Relaxed structures: P4/mmm MnPt(110) on R-3m RbDyO2(10-14)

2 cells of MnPt(110) on 1 of RbDyO2(10-14), with [001] along [1-210]; the film is strained by −4.7% and −5.0% in the plane and +5.4% along its normal. The learned potential PET-MAD placed the film on the substrate, for up to three pairs of terminations. DFT then relaxed up to 6 Å on each side of the interface, with the rest of the substrate held and the rest of the film rigid, and the same atoms of each slab alone.

The interface (8 Dy, 12 Mn, 16 O, 12 Pt and 8 Rb atoms), relaxed in r2SCAN+rVV10:
56
Lattice="3.4664 0 0 0 7.6131 0 0 0 44.8" pbc="T T F"
Rb 1.742 4.134 6.527
O 3.462 6.509 6.814
Dy 1.731 0.283 7.075
O 3.464 1.851 7.183
O 1.732 0.466 9.251
Dy 3.465 2.004 9.459
Rb 0.003 5.701 9.464
O 1.732 3.46 9.744
O 0 2.028 11.797
Dy 1.733 3.528 12.046
Rb 1.733 7.334 12.046
O 0 5.027 12.296
O 1.733 3.607 14.35
Rb 0 1.3 14.6
Dy 0 5.106 14.6
O 1.733 6.606 14.85
O 0 5.185 16.904
Rb 1.733 2.878 17.154
Dy 1.733 6.685 17.154
O 0 0.571 17.403
O 1.733 6.763 19.458
Dy 0 0.65 19.707
Rb 0 4.456 19.707
O 1.733 2.149 19.957
O 0 0.737 21.998
Dy 1.733 2.22 22.259
Rb 1.733 6.029 22.335
O 0 3.735 22.582
O 1.733 2.266 24.516
Rb 0.001 0.017 24.832
Dy 3.466 3.674 24.866
O 1.733 5.207 25.167
Mn 1.733 5.446 27.097
Mn 1.733 1.726 27.676
Pt 3.466 3.662 27.919
Pt 3.465 7.322 27.957
Pt 3.466 1.694 29.902
Mn 1.732 3.608 29.893
Mn 1.732 7.379 29.891
Pt 3.466 5.484 29.957
Mn 1.732 1.691 31.981
Pt 3.466 3.586 32.035
Mn 1.732 5.496 31.992
Pt 3.466 7.407 32.025
Pt 3.466 1.692 34.115
Mn 1.732 3.595 34.115
Pt 3.466 5.499 34.115
Mn 1.732 7.402 34.115
Mn 1.732 1.692 36.22
Pt 3.466 3.595 36.22
Mn 1.732 5.499 36.22
Pt 3.466 7.402 36.22
Pt 3.466 1.692 38.325
Mn 1.732 3.595 38.325
Pt 3.466 5.499 38.325
Mn 1.732 7.402 38.325

The slab of R-3m RbDyO2(10-14) alone (8 Dy, 16 O and 8 Rb atoms), relaxed in r2SCAN+rVV10:
32
Lattice="3.4664 0 0 0 7.6131 0 0 0 32" pbc="T T F"
Rb 1.742 4.134 6.647
O 3.462 6.509 6.934
Dy 1.731 0.283 7.195
O 3.464 1.851 7.303
O 1.732 0.466 9.371
Dy 3.465 2.004 9.579
Rb 0.003 5.701 9.584
O 1.732 3.46 9.864
O 0 2.028 11.917
Dy 1.733 3.528 12.166
Rb 1.733 7.334 12.166
O 0 5.027 12.416
O 1.733 3.607 14.47
Rb 0 1.3 14.72
Dy 0 5.106 14.72
O 1.733 6.606 14.97
O 0 5.185 17.024
Rb 1.733 2.878 17.273
Dy 1.733 6.685 17.273
O 0 0.571 17.523
O 1.733 6.763 19.578
Dy 0 0.65 19.827
Rb 0 4.456 19.827
O 1.733 2.149 20.077
O 3.466 0.726 22.138
Dy 1.733 2.178 22.395
Rb 1.733 6.091 22.383
O 3.466 3.722 22.613
O 1.732 2.339 24.674
Dy 3.465 3.894 24.77
O 1.732 5.283 25.032
Rb 3.466 0.06 25.274

The strained slab of P4/mmm MnPt(110) alone (12 Mn and 12 Pt atoms), relaxed in r2SCAN+rVV10:
24
Lattice="3.4664 0 0 0 7.6131 0 0 0 24" pbc="T T F"
Mn 1.738 1.053 6.522
Mn 1.738 4.86 6.522
Pt 0.004 2.956 6.861
Pt 0.004 6.762 6.861
Mn 1.738 2.955 8.823
Mn 1.738 6.761 8.823
Pt 0.005 1.052 8.87
Pt 0.005 4.858 8.87
Mn 1.738 1.051 10.937
Mn 1.738 4.858 10.937
Pt 0.005 2.955 10.959
Pt 0.005 6.761 10.959
Pt 0.005 1.052 13.052
Mn 1.739 2.955 13.052
Pt 0.005 4.858 13.052
Mn 1.739 6.761 13.052
Mn 1.739 1.052 15.157
Pt 0.005 2.955 15.157
Mn 1.739 4.858 15.157
Pt 0.005 6.761 15.157
Pt 0.005 1.052 17.262
Mn 1.739 2.955 17.262
Pt 0.005 4.858 17.262
Mn 1.739 6.761 17.262
